Relaxed point defects in Zr3SnO8 (P-43m)

Each is one defect in a periodic cell, named by the atoms that it adds and removes. Nearby atoms may have rearranged, and its site needn't be the most stable one. Unless it was free, the lattice is the bulk crystal's, which may come from another functional.

One interstitial Mg atom (MgO64Sn8Zr24), loosely relaxed in r2SCAN:
97
Lattice="10.257 0 0 0 10.257 0 0 0 10.257" pbc="T T T"
Sn 5.083 0.005 0.026
Sn 0.075 0.073 0.041
Sn 0.009 5.077 0.03
Zr 7.682 7.678 0.006
O 1.297 1.309 0.992
O 3.669 3.681 1.049
O 6.333 1.163 1.083
O 8.987 4.002 1.135
O 1.162 6.338 1.08
O 4.004 8.991 1.137
O 9.134 9.132 1.106
O 6.365 6.366 1.27
O 8.834 1.443 1.472
O 6.564 3.66 1.452
O 3.66 6.57 1.453
O 8.837 6.606 1.479
O 1.445 8.841 1.469
O 6.608 8.838 1.476
O 3.81 1.227 1.595
O 1.217 3.822 1.606
Mg 2.505 2.512 2.247
Zr 7.632 5.19 2.522
Zr 5.193 7.633 2.522
Zr 10.235 7.712 2.529
Zr 7.713 10.233 2.529
Zr 5.275 2.519 2.562
Zr 10.039 2.641 2.608
Zr 2.522 5.278 2.559
Zr 2.644 10.043 2.61
O 1.495 1.493 3.509
O 3.542 3.543 3.503
O 6.652 1.442 3.626
O 1.445 6.651 3.625
O 8.697 3.711 3.688
O 3.712 8.698 3.688
O 8.822 8.821 3.659
O 6.558 6.555 3.789
O 6.186 3.945 3.945
O 3.95 6.187 3.944
O 9.118 1.198 4.016
O 9.101 6.302 3.975
O 1.199 9.117 4.013
O 6.304 9.097 3.974
O 3.971 1.111 4.106
O 1.112 3.965 4.111
Sn 5.179 5.178 5.142
Sn 10.234 10.231 5.084
Zr 2.565 2.564 5.197
Zr 7.664 2.561 5.153
Sn 10.198 5.153 5.154
Zr 2.563 7.664 5.151
Zr 7.699 7.695 5.169
Sn 5.156 10.196 5.152
O 1.147 1.148 6.143
O 3.957 3.957 6.119
O 6.265 1.181 6.221
O 1.183 6.264 6.221
O 9.089 3.957 6.271
O 6.297 6.297 6.344
O 3.959 9.087 6.271
O 9.113 9.111 6.259
O 6.574 3.72 6.518
O 3.719 6.572 6.516
O 8.757 1.462 6.621
O 8.823 6.577 6.594
O 1.463 8.757 6.618
O 6.579 8.823 6.591
O 3.639 1.471 6.675
O 1.473 3.638 6.678
Zr 10.23 2.549 7.642
Zr 5.199 2.564 7.633
Zr 2.568 5.195 7.635
Zr 2.552 10.227 7.638
Zr 10.228 7.689 7.719
Zr 7.693 10.225 7.719
Zr 7.692 5.111 7.757
Zr 5.116 7.688 7.756
O 1.4 1.395 8.637
O 3.766 3.761 8.612
O 6.572 1.388 8.745
O 1.394 6.571 8.743
O 8.744 8.741 8.745
O 8.936 3.677 8.813
O 6.584 6.579 8.819
O 3.679 8.937 8.814
O 6.449 3.858 9.008
O 3.863 6.449 9.008
O 9.087 1.115 9.138
O 3.997 1.238 9.13
O 1.241 3.992 9.134
O 1.117 9.085 9.137
O 9.086 6.248 9.159
O 6.251 9.079 9.155
Zr 2.614 2.608 9.887
Zr 7.671 2.566 10.184
Zr 2.568 7.671 10.182
Sn 5.076 5.076 10.251

One interstitial Mg atom (MgO64Sn8Zr24, charge -2), loosely relaxed in r2SCAN:
97
Lattice="10.257 0 0 0 10.257 0 0 0 10.257" pbc="T T T"
Sn 0.117 0.065 0.092
Zr 7.641 7.772 0.052
Sn 5.112 0.003 0.283
O 2.127 0.989 0.927
O 6.518 1.299 1.045
O 4.008 3.171 0.98
O 3.83 8.822 1.042
O 9.184 4.014 1.101
O 1.163 6.163 1.092
O 6.393 6.466 1.158
O 8.811 9.048 1.228
O 6.718 3.827 1.387
O 8.894 1.495 1.53
O 1.492 3.537 1.537
O 3.665 6.355 1.452
O 8.878 6.571 1.494
O 1.33 8.684 1.478
O 6.299 9.017 1.615
O 4.317 0.861 2.086
Mg 2.728 2.251 2.289
Zr 5.413 2.699 2.423
Zr 5.087 7.494 2.455
Zr 2.623 9.921 2.54
Zr 7.72 0.007 2.558
Zr 10.054 2.743 2.629
Zr 2.438 5.17 2.616
Zr 7.694 5.271 2.562
Zr 10.217 7.638 2.564
O 1.273 1.445 3.365
O 3.552 3.47 3.491
O 8.598 3.706 3.645
O 1.52 6.676 3.601
O 6.401 1.464 3.741
O 6.637 6.725 3.651
O 3.919 8.713 3.699
O 9.011 8.889 3.714
O 6.156 4.102 3.873
O 3.975 6.16 3.942
O 8.961 1.234 4.047
O 1.013 4.063 4.044
O 9.14 6.291 4.044
O 1.327 9.098 4.027
O 6.59 9.243 4.215
O 3.422 0.938 4.344
Sn 5.083 0.048 4.93
Sn 10.247 10.254 4.94
Zr 7.564 2.583 5.15
Zr 2.65 7.703 5.145
Zr 2.442 2.582 5.206
Sn 5.115 5.138 5.228
Zr 7.733 7.744 5.18
Sn 10.202 5.175 5.339
O 3.593 4.128 6.015
O 0.974 1.283 6.075
O 8.836 3.998 6.2
O 6.47 6.264 6.174
O 1.327 6.366 6.165
O 6.141 1.1 6.281
O 4.056 9.175 6.256
O 9.158 9.201 6.259
O 6.263 3.721 6.448
O 3.867 6.603 6.516
O 8.6 1.53 6.608
O 1.169 3.809 6.623
O 8.988 6.579 6.634
O 1.519 8.858 6.56
O 3.52 1.62 6.768
O 6.702 8.705 6.764
Zr 10.128 2.499 7.617
Zr 2.538 5.176 7.632
Zr 7.675 0.003 7.746
Zr 5.202 2.431 7.731
Zr 7.633 5.189 7.729
Zr 5.116 7.782 7.723
Zr 0.022 7.874 7.683
Zr 2.648 10.205 7.694
O 3.766 3.719 8.544
O 1.397 1.414 8.572
O 1.101 6.447 8.743
O 6.378 6.544 8.745
O 6.568 1.386 8.786
O 9.047 3.896 8.754
O 3.743 8.856 8.769
O 8.843 8.875 8.786
O 6.54 3.847 8.949
O 3.637 6.371 8.991
O 9.034 1.337 9.053
O 1.288 8.974 9.059
O 4.035 1.124 9.206
O 1.311 3.995 9.16
O 8.792 6.353 9.227
O 6.286 9.126 9.28
Zr 2.565 2.578 9.891
Sn 5.105 5.075 10.149
Sn 10.204 5.178 10.076
Zr 7.796 2.593 10.159
Zr 2.477 7.611 10.157

One interstitial Mg atom (MgO64Sn8Zr24, charge -4), loosely relaxed in r2SCAN:
97
Lattice="10.257 0 0 0 10.257 0 0 0 10.257" pbc="T T T"
Sn 5.099 5.139 0.007
Sn 0.075 0.231 0.113
Sn 0.016 4.858 0.076
O 0.83 2.993 0.847
O 1.231 6.154 1.04
O 9.149 9.168 1.113
O 3.25 4.078 1.156
O 6.59 8.799 1.216
O 8.668 1.454 1.306
O 6.371 3.493 1.3
O 8.807 4.09 1.298
O 8.941 6.594 1.265
O 4.06 9.226 1.289
O 6.057 0.976 1.442
O 6.421 6.335 1.408
O 3.787 6.722 1.382
O 3.408 1.594 1.454
O 1.581 8.57 1.575
O 0.912 0.782 1.872
Zr 10.202 7.653 2.439
Mg 2.15 2.7 2.452
Zr 7.657 10.216 2.512
Zr 9.826 2.604 2.588
Zr 7.549 5.171 2.619
Zr 2.587 5.432 2.586
Zr 5.251 7.713 2.559
Zr 2.693 10.071 2.577
Zr 5.102 2.509 2.65
O 0.903 4.267 2.917
O 5.928 4.175 3.626
O 3.371 3.61 3.655
O 1.374 6.82 3.719
O 9.086 8.83 3.697
O 6.557 9.051 3.749
O 6.492 1.575 3.81
O 8.531 3.642 3.813
O 8.921 6.299 3.753
O 3.871 8.715 3.789
O 8.924 1.067 3.887
O 3.664 1.156 3.914
O 3.902 6.226 3.929
O 6.417 6.596 3.99
O 1.033 2.02 4.086
O 1.493 9.396 4.195
Sn 0.065 5.076 4.953
Zr 7.854 7.719 5.049
Sn 0.072 0.187 5.086
Sn 5.189 5.249 5.181
Zr 2.594 7.759 5.237
Sn 5.152 10.2 5.161
Zr 2.688 2.499 5.348
Zr 7.737 2.459 5.301
O 6.354 3.666 6.217
O 3.881 4.06 6.194
O 9.165 9.164 6.232
O 1.453 6.285 6.298
O 1.379 1.028 6.439
O 9.129 1.378 6.425
O 3.99 6.601 6.392
O 8.99 6.591 6.441
O 6.464 6.173 6.492
O 6.645 8.706 6.468
O 3.878 9.063 6.542
O 6.613 1.172 6.589
O 1.443 3.587 6.593
O 8.924 3.835 6.568
O 3.861 1.454 6.667
O 1.445 8.756 6.728
Zr 2.64 5.238 7.617
Zr 0.052 7.607 7.649
Zr 7.836 10.116 7.644
Zr 0.06 2.579 7.679
Zr 5.313 2.568 7.673
Zr 7.815 5.151 7.694
Zr 5.222 7.671 7.72
Zr 2.622 10.189 7.784
O 3.878 3.669 8.692
O 8.908 8.606 8.749
O 6.594 3.908 8.802
O 1.483 6.73 8.772
O 3.905 6.352 8.89
O 6.61 6.608 8.95
O 6.425 9.157 8.941
O 9.009 0.973 9.025
O 1.311 1.455 8.985
O 1.383 4.174 8.962
O 9.194 6.064 9.009
O 3.897 8.83 9.024
O 6.384 1.409 9.092
O 9.121 3.533 9.099
O 3.875 1.109 9.171
O 1.296 9.247 9.316
Zr 2.666 2.679 9.986
Zr 7.626 2.6 10.195
Zr 2.565 7.679 10.209
Zr 7.8 7.666 10.219
Sn 5.205 10.196 10.188

One interstitial Mg atom (MgO64Sn8Zr24, charge -3, atomic moments summing to 0.8 μB), loosely relaxed in r2SCAN:
97
Lattice="10.257 0 0 0 10.257 0 0 0 10.257" pbc="T T T"
Sn 5.114 5.142 0.005
Sn 0.09 0.22 0.115
Sn 0.01 4.869 0.077
O 0.828 2.979 0.833
O 1.237 6.161 1.042
O 9.153 9.155 1.1
O 3.269 4.062 1.164
O 8.658 1.438 1.324
O 6.362 3.507 1.297
O 8.81 4.069 1.299
O 8.95 6.577 1.281
O 6.627 8.776 1.303
O 4.058 9.211 1.256
O 6.086 1.002 1.386
O 6.422 6.323 1.385
O 3.788 6.716 1.393
O 3.409 1.566 1.503
O 1.585 8.576 1.571
O 0.906 0.775 1.878
Mg 2.14 2.705 2.436
Zr 10.202 7.653 2.454
Zr 7.667 10.203 2.515
Zr 5.113 2.52 2.645
Zr 9.832 2.597 2.586
Zr 7.567 5.181 2.616
Zr 2.584 5.437 2.583
Zr 5.24 7.709 2.55
Zr 2.685 10.051 2.574
O 0.916 4.261 2.921
O 5.959 4.181 3.649
O 3.399 3.552 3.651
O 1.383 6.815 3.714
O 8.978 8.812 3.652
O 6.44 1.543 3.839
O 8.538 3.633 3.814
O 8.931 6.293 3.778
O 3.863 8.725 3.783
O 6.444 9.158 3.845
O 8.923 1.075 3.897
O 3.896 6.218 3.943
O 3.785 1.077 3.994
O 6.427 6.639 3.959
O 1.077 1.982 4.07
O 1.438 9.367 4.178
Sn 0.068 5.066 4.976
Sn 0.065 0.207 5.091
Zr 7.849 7.71 5.086
Sn 5.177 10.226 5.141
Sn 5.187 5.252 5.185
Zr 2.595 7.756 5.218
Zr 7.719 2.464 5.293
Zr 2.68 2.516 5.359
O 3.875 4.079 6.191
O 9.201 9.151 6.227
O 6.367 3.658 6.258
O 1.432 6.293 6.297
O 1.344 1.038 6.445
O 3.968 6.637 6.415
O 3.966 9.153 6.433
O 6.491 1.08 6.453
O 9.052 1.374 6.463
O 6.467 6.182 6.467
O 8.979 6.586 6.46
O 6.633 8.737 6.475
O 1.438 3.588 6.595
O 8.937 3.842 6.551
O 3.852 1.458 6.657
O 1.532 8.744 6.759
Zr 2.63 5.249 7.622
Zr 0.058 7.621 7.647
Zr 0.043 2.576 7.691
Zr 5.302 2.564 7.681
Zr 7.813 5.138 7.709
Zr 5.23 7.672 7.727
Zr 7.818 10.135 7.664
Zr 2.624 10.216 7.78
O 3.876 3.689 8.685
O 8.886 8.625 8.731
O 6.566 3.904 8.835
O 1.473 6.718 8.777
O 3.906 6.369 8.91
O 6.605 6.591 8.935
O 9.05 0.993 9.033
O 1.358 1.444 8.961
O 6.464 1.369 8.988
O 1.375 4.165 8.964
O 9.185 6.091 9.019
O 3.871 8.856 8.956
O 6.429 9.123 9
O 9.093 3.558 9.085
O 3.923 1.159 9.177
O 1.292 9.235 9.307
Zr 2.668 2.697 9.978
Zr 7.621 2.595 10.198
Zr 2.574 7.678 10.197
Zr 7.799 7.652 10.219
Sn 5.201 10.204 10.179

One interstitial Mg atom (MgO64Sn8Zr24, charge -1, atomic moments summing to 0.8 μB), loosely relaxed in r2SCAN:
97
Lattice="10.257 0 0 0 10.257 0 0 0 10.257" pbc="T T T"
Zr 7.629 7.747 0.022
Sn 0.112 0.073 0.135
Sn 5.127 0.003 0.281
O 1.923 0.992 0.894
O 3.988 3.197 0.971
O 6.565 1.275 1.083
O 9.161 4.047 1.143
O 1.132 6.207 1.118
O 3.824 8.838 1.062
O 8.887 9.136 1.096
O 6.367 6.431 1.162
O 6.716 3.795 1.387
O 3.642 6.371 1.425
O 9.093 1.425 1.456
O 1.47 3.572 1.521
O 8.827 6.642 1.507
O 1.271 8.779 1.46
O 6.351 8.981 1.591
O 4.251 0.896 2.019
Mg 2.684 2.251 2.266
Zr 5.399 2.697 2.433
Zr 5.082 7.488 2.443
Zr 7.73 0.014 2.55
Zr 10.053 2.769 2.65
Zr 2.444 5.183 2.62
Zr 7.681 5.275 2.556
Zr 10.234 7.635 2.565
Zr 2.63 9.918 2.572
O 1.265 1.443 3.399
O 3.537 3.464 3.478
O 1.517 6.677 3.61
O 6.389 1.454 3.733
O 8.593 3.722 3.668
O 6.615 6.714 3.664
O 3.929 8.712 3.708
O 9.017 8.906 3.659
O 6.149 4.087 3.877
O 3.976 6.153 3.922
O 8.943 1.26 4.036
O 1.018 4.06 4.037
O 9.139 6.295 4.036
O 1.34 9.087 4.057
O 6.608 9.251 4.191
O 3.45 0.932 4.332
Sn 10.244 0.02 4.911
Sn 5.101 0.034 4.951
Zr 2.463 2.575 5.212
Zr 7.553 2.582 5.161
Sn 5.121 5.152 5.228
Zr 2.648 7.704 5.16
Zr 7.731 7.742 5.169
Sn 10.195 5.168 5.329
O 3.599 4.134 6.005
O 1.012 1.226 6.106
O 8.849 3.991 6.221
O 1.322 6.341 6.168
O 6.476 6.26 6.189
O 9.166 9.195 6.229
O 6.158 1.103 6.292
O 4.053 9.179 6.273
O 6.276 3.722 6.466
O 3.871 6.602 6.511
O 8.616 1.528 6.632
O 1.184 3.774 6.612
O 8.98 6.572 6.629
O 1.541 8.807 6.617
O 6.682 8.707 6.738
O 3.545 1.621 6.767
Zr 10.149 2.488 7.617
Zr 2.552 5.191 7.62
Zr 5.222 2.427 7.747
Zr 7.634 5.171 7.732
Zr 0.004 7.85 7.674
Zr 5.104 7.788 7.74
Zr 2.62 10.234 7.685
Zr 7.682 10.23 7.726
O 3.78 3.729 8.542
O 1.404 1.438 8.594
O 8.783 8.802 8.745
O 6.622 1.386 8.804
O 9.042 3.811 8.788
O 1.141 6.504 8.76
O 6.403 6.556 8.757
O 3.669 8.85 8.771
O 6.543 3.84 8.975
O 3.663 6.378 8.995
O 9.122 1.2 9.108
O 1.323 4.034 9.134
O 1.179 9.076 9.117
O 4.04 1.135 9.212
O 8.814 6.297 9.228
O 6.243 9.119 9.25
Zr 2.568 2.613 9.868
Sn 5.1 5.075 10.147
Sn 10.221 5.165 10.104
Zr 7.81 2.59 10.167
Zr 2.483 7.625 10.154

One interstitial Mg atom (MgO64Sn8Zr24, charge +1, atomic moments summing to 0.8 μB), loosely relaxed in r2SCAN:
97
Lattice="10.257 0 0 0 10.257 0 0 0 10.257" pbc="T T T"
Sn 5.078 0.032 0.032
Sn 0.069 0.067 0.019
Sn 5.05 5.048 0.009
Sn 0.041 5.071 0.042
O 1.275 1.307 1.018
O 3.816 3.845 1.022
O 6.354 1.117 1.109
O 9.004 4.002 1.113
O 6.237 6.237 1.121
O 1.118 6.367 1.104
O 4.003 9.016 1.12
O 9.136 9.137 1.119
O 3.823 1.288 1.539
O 8.818 1.464 1.473
O 6.541 3.655 1.464
O 3.654 6.557 1.471
O 8.747 6.626 1.499
O 6.627 8.746 1.496
O 1.462 8.835 1.467
O 1.265 3.848 1.567
Mg 2.545 2.56 2.199
Zr 7.645 5.158 2.529
Zr 5.161 7.647 2.528
Zr 10.218 7.723 2.525
Zr 7.72 10.216 2.525
Zr 5.29 2.495 2.596
Zr 10.069 2.625 2.601
Zr 2.501 5.297 2.593
Zr 2.631 10.075 2.603
O 1.543 1.542 3.483
O 3.563 3.562 3.483
O 6.672 1.428 3.649
O 1.428 6.672 3.649
O 8.696 3.696 3.655
O 6.564 6.562 3.681
O 3.696 8.696 3.657
O 8.819 8.818 3.677
O 9.151 1.191 4.002
O 6.211 3.931 3.994
O 3.934 6.212 3.997
O 9.086 6.295 3.981
O 6.295 9.085 3.979
O 1.194 9.151 4
O 3.997 1.114 4.071
O 1.12 3.989 4.089
Sn 5.164 5.16 5.131
Sn 10.209 5.162 5.149
Sn 5.163 10.209 5.149
Sn 10.219 10.216 5.115
Zr 2.556 2.559 5.173
Zr 7.686 2.561 5.17
Zr 2.563 7.683 5.17
Zr 7.691 7.687 5.156
O 1.158 1.154 6.129
O 3.96 3.957 6.128
O 6.272 1.172 6.239
O 9.103 3.951 6.248
O 1.175 6.267 6.241
O 3.955 9.098 6.247
O 6.296 6.294 6.278
O 9.091 9.088 6.274
O 8.772 1.438 6.608
O 6.6 3.691 6.602
O 3.693 6.596 6.604
O 8.814 6.571 6.605
O 1.441 8.768 6.608
O 6.573 8.811 6.603
O 3.639 1.479 6.652
O 1.486 3.632 6.665
Zr 10.224 2.543 7.64
Zr 5.155 2.569 7.635
Zr 2.573 5.152 7.643
Zr 2.548 10.221 7.634
Zr 7.709 5.128 7.733
Zr 5.135 7.702 7.735
Zr 10.25 7.674 7.734
Zr 7.681 10.244 7.735
O 1.337 1.33 8.663
O 3.81 3.802 8.67
O 1.493 6.565 8.749
O 6.565 1.485 8.75
O 8.831 3.636 8.764
O 6.639 6.631 8.755
O 8.745 8.737 8.751
O 3.644 8.832 8.766
O 9.044 1.11 9.144
O 3.967 1.173 9.088
O 1.18 3.96 9.099
O 6.35 4.008 9.143
O 4.013 6.35 9.145
O 1.116 9.044 9.143
O 9.143 6.236 9.158
O 6.245 9.134 9.155
Zr 2.577 2.559 9.895
Zr 7.685 2.555 10.207
Zr 2.56 7.686 10.208
Zr 7.693 7.688 10.237

One interstitial Mg atom (MgO128Sn16Zr48, charge +2), relaxed in r2SCAN:
193
Lattice="10.257 10.257 0 10.257 0 -10.257 0 10.257 -10.257" pbc="T T T"
O 11.397 11.409 -19.375
O 14.245 14.246 -19.366
O 16.522 16.525 -19.369
O 19.372 19.376 -19.37
Mg 12.813 12.82 -17.954
O 8.781 8.785 -16.856
O 11.736 11.735 -16.87
O 13.897 13.899 -16.868
O 16.858 16.861 -16.856
O 11.408 9.123 -16.539
O 9.122 11.411 -16.54
O 14.239 11.394 -16.534
O 11.392 14.237 -16.534
O 16.513 14.234 -16.541
O 14.232 16.516 -16.541
O 19.371 16.527 -16.53
O 16.524 19.373 -16.531
Zr 7.691 7.694 -15.382
Sn 10.258 10.261 -15.393
Sn 15.382 15.384 -15.389
Zr 12.819 12.821 -15.204
O 9.117 9.12 -14.25
O 11.406 11.409 -14.255
O 9.115 14.239 -14.25
O 14.231 14.234 -14.256
O 11.397 6.269 -14.248
O 14.236 9.117 -14.25
O 6.266 11.4 -14.247
O 16.522 11.406 -14.248
O 19.371 14.244 -14.247
O 11.403 16.524 -14.249
O 16.523 16.525 -14.249
O 14.241 19.374 -14.247
O 8.777 6.608 -13.91
O 6.605 8.78 -13.91
O 11.723 8.782 -13.913
O 8.779 11.726 -13.914
O 13.917 11.724 -13.865
O 11.721 13.92 -13.865
O 16.857 13.919 -13.915
O 13.917 16.86 -13.915
Zr 7.691 5.136 -12.824
Zr 5.133 7.693 -12.824
Zr 10.248 7.693 -12.824
Zr 12.815 10.239 -12.804
Zr 7.691 10.251 -12.824
Zr 10.236 12.818 -12.804
Zr 15.402 12.826 -12.803
Zr 12.823 15.405 -12.803
O 8.779 3.66 -11.734
O 6.605 6.607 -11.737
O 11.723 6.603 -11.734
O 3.659 8.783 -11.734
O 8.777 8.779 -11.738
O 13.907 8.778 -11.74
O 6.6 11.724 -11.734
O 11.728 11.731 -11.742
O 16.863 11.734 -11.74
O 8.775 13.909 -11.74
O 13.91 13.913 -11.742
O 11.732 16.867 -11.74
O 11.405 3.977 -11.394
O 9.117 6.266 -11.398
O 14.235 6.269 -11.398
O 6.265 9.118 -11.398
O 11.397 9.117 -11.4
O 16.523 9.117 -11.4
O 3.974 11.409 -11.392
O 9.114 11.399 -11.401
O 14.24 11.401 -11.39
O 19.373 11.404 -11.399
O 6.266 14.238 -11.399
O 11.398 14.244 -11.391
O 16.523 14.243 -11.401
O 9.115 16.526 -11.4
O 14.241 16.527 -11.401
O 11.402 19.376 -11.399
Sn 10.258 0.003 -10.256
Sn 10.259 5.126 -10.256
Zr 7.691 7.693 -10.266
Zr 12.815 7.715 -10.279
Sn 5.124 10.26 -10.258
Sn 10.259 10.262 -10.254
Sn 15.38 10.26 -10.258
Zr 7.712 12.818 -10.278
Zr 12.819 12.822 -10.256
Zr 17.926 12.825 -10.279
Sn 10.258 15.383 -10.257
Sn 15.378 15.381 -10.255
Zr 12.822 17.93 -10.278
O 9.123 3.976 -9.108
O 6.266 6.269 -9.117
O 11.406 6.264 -9.108
O 3.975 9.126 -9.107
O 9.114 9.116 -9.118
O 14.24 9.129 -9.117
O 6.258 11.409 -9.107
O 11.396 11.401 -9.118
O 16.511 11.401 -9.117
O 9.125 14.243 -9.117
O 14.241 14.244 -9.118
O 11.397 16.518 -9.118
O 8.728 1.467 -8.793
O 6.608 3.656 -8.787
O 11.739 3.652 -8.78
O 3.653 6.612 -8.787
O 8.78 6.603 -8.792
O 13.915 6.656 -8.793
O 1.463 8.737 -8.794
O 6.601 8.783 -8.792
O 11.727 8.776 -8.787
O 16.863 8.777 -8.783
O 3.643 11.742 -8.779
O 8.772 11.73 -8.787
O 13.896 11.744 -8.774
O 6.653 13.918 -8.793
O 11.74 13.901 -8.775
O 8.774 16.866 -8.783
Zr 10.067 2.566 -7.694
Zr 7.668 5.148 -7.699
Zr 12.821 5.313 -7.698
Zr 5.146 7.671 -7.7
Zr 10.236 7.714 -7.699
Zr 15.402 7.714 -7.692
Zr 2.566 10.072 -7.692
Zr 7.711 10.239 -7.699
Zr 17.925 10.239 -7.693
Zr 12.819 10.261 -7.696
Zr 5.308 12.823 -7.697
Zr 10.258 12.822 -7.696
Zr 15.379 12.822 -7.696
Zr 7.711 15.405 -7.692
Zr 12.819 15.382 -7.696
Zr 10.236 17.929 -7.693
O 6.607 1.473 -6.604
O 3.639 3.642 -6.617
O 8.726 3.662 -6.599
O 1.47 6.61 -6.605
O 6.606 6.609 -6.608
O 11.721 6.651 -6.597
O 3.659 8.729 -6.599
O 8.774 8.777 -6.608
O 13.91 8.774 -6.604
O 6.65 11.724 -6.597
O 11.739 11.742 -6.617
O 8.772 13.913 -6.604
O 6.253 3.985 -6.274
O 3.983 6.256 -6.274
O 9.116 6.268 -6.278
O 6.265 9.118 -6.279
O 11.398 9.126 -6.274
O 9.124 11.4 -6.274
O 14.24 11.399 -6.274
O 11.396 14.243 -6.274
Zr 7.668 2.561 -5.113
Sn 5.123 5.126 -5.133
Sn 10.258 5.127 -5.134
Zr 2.558 7.67 -5.112
Zr 7.691 7.693 -5.123
Zr 12.823 7.714 -5.114
Sn 5.126 10.259 -5.132
Sn 10.257 10.26 -5.135
Sn 15.379 10.262 -5.136
Zr 7.71 12.825 -5.114
Zr 12.818 12.821 -5.135
Sn 10.259 15.381 -5.137
O 3.983 3.985 -4.001
O 6.267 6.269 -3.991
O 9.115 9.118 -3.991
O 11.397 11.399 -4.002
O 6.606 3.652 -3.651
O 3.65 6.608 -3.651
O 8.776 6.608 -3.652
O 6.605 8.78 -3.653
O 11.732 8.776 -3.651
O 8.773 11.735 -3.651
O 3.653 1.474 -3.649
O 1.471 3.655 -3.65
Zr 5.144 2.561 -2.588
Zr 2.558 5.147 -2.588
Zr 7.691 5.138 -2.567
Zr 5.135 7.693 -2.567
Zr 10.245 7.693 -2.567
Zr 7.691 10.248 -2.567
Zr 12.823 10.238 -2.59
Zr 10.235 12.825 -2.589
O 1.465 1.467 -1.529
O 3.661 3.664 -1.524
O 6.604 6.607 -1.481
O 8.776 8.778 -1.482
Zr 2.56 2.563 -0.189
Sn 5.125 5.127 -0.002
Zr 7.691 7.693 -0.012
